Relaxed crystal structures

Hf2O (P-3m1), relaxed in PBEsol:
{"group": "P-3m1", "cell": {"a": 3.203, "c": 5.078}, "sites": [["Hf", "2d", "1/3", "2/3", 0.2631], ["O", "1a", 0, 0, 0]]}

Hf2O (P-3m1), relaxed in r2SCAN:
{"group": "P-3m1", "cell": {"a": 3.205, "c": 5.161}, "sites": [["Hf", "2d", "1/3", "2/3", 0.2677], ["O", "1a", 0, 0, 0]]}

Hf3O (P-31m), relaxed in PBEsol:
{"group": "P-31m", "cell": {"a": 5.53, "c": 5.08}, "sites": [["Hf", "6k", 0.3346, 0, 0.2603], ["O", "2c", "1/3", "2/3", 0]]}

Hf4O (P-3m1), relaxed in PBEsol:
{"group": "P-3m1", "cell": {"a": 3.188, "c": 10.138}, "sites": [["Hf", "2d", "1/3", "2/3", 0.1323], ["Hf", "2d", "1/3", "2/3", 0.6267], ["O", "1a", 0, 0, 0]]}

Hf6O (P-31c), relaxed in r2SCAN:
{"group": "P-31c", "cell": {"a": 5.551, "c": 10.191}, "sites": [["Hf", "12i", 0.3326, -0.0025, 0.1205], ["O", "2c", "1/3", "2/3", 0.25]]}

Zr3O2 (Amm2), relaxed in PBEsol:
{"group": "Amm2", "cell": {"a": 3.18, "b": 8.947, "c": 5.187}, "sites": [["Zr", "2a", 0, 0, 0], ["Zr", "4e", 0.5, 0.3338, 0.0192], ["O", "4d", 0, 0.2156, 0.808]]}

HfZrO (P31m), relaxed in r2SCAN:
{"group": "P31m", "cell": {"a": 5.596, "c": 5.168}, "sites": [["Hf", "3c", 0.3334, 0, 0.246], ["Zr", "3c", 0.6663, 0, 0.7563], ["O", "1a", 0, 0, 0.0072], ["O", "2b", "1/3", "2/3", 0.4939]]}

Hf2O (P-31m), relaxed in PBEsol:
{"group": "P-31m", "cell": {"a": 5.526, "c": 5.094}, "sites": [["Hf", "6k", 0.3338, 0, 0.2446], ["O", "1a", 0, 0, 0], ["O", "2d", "1/3", "2/3", 0.5]]}
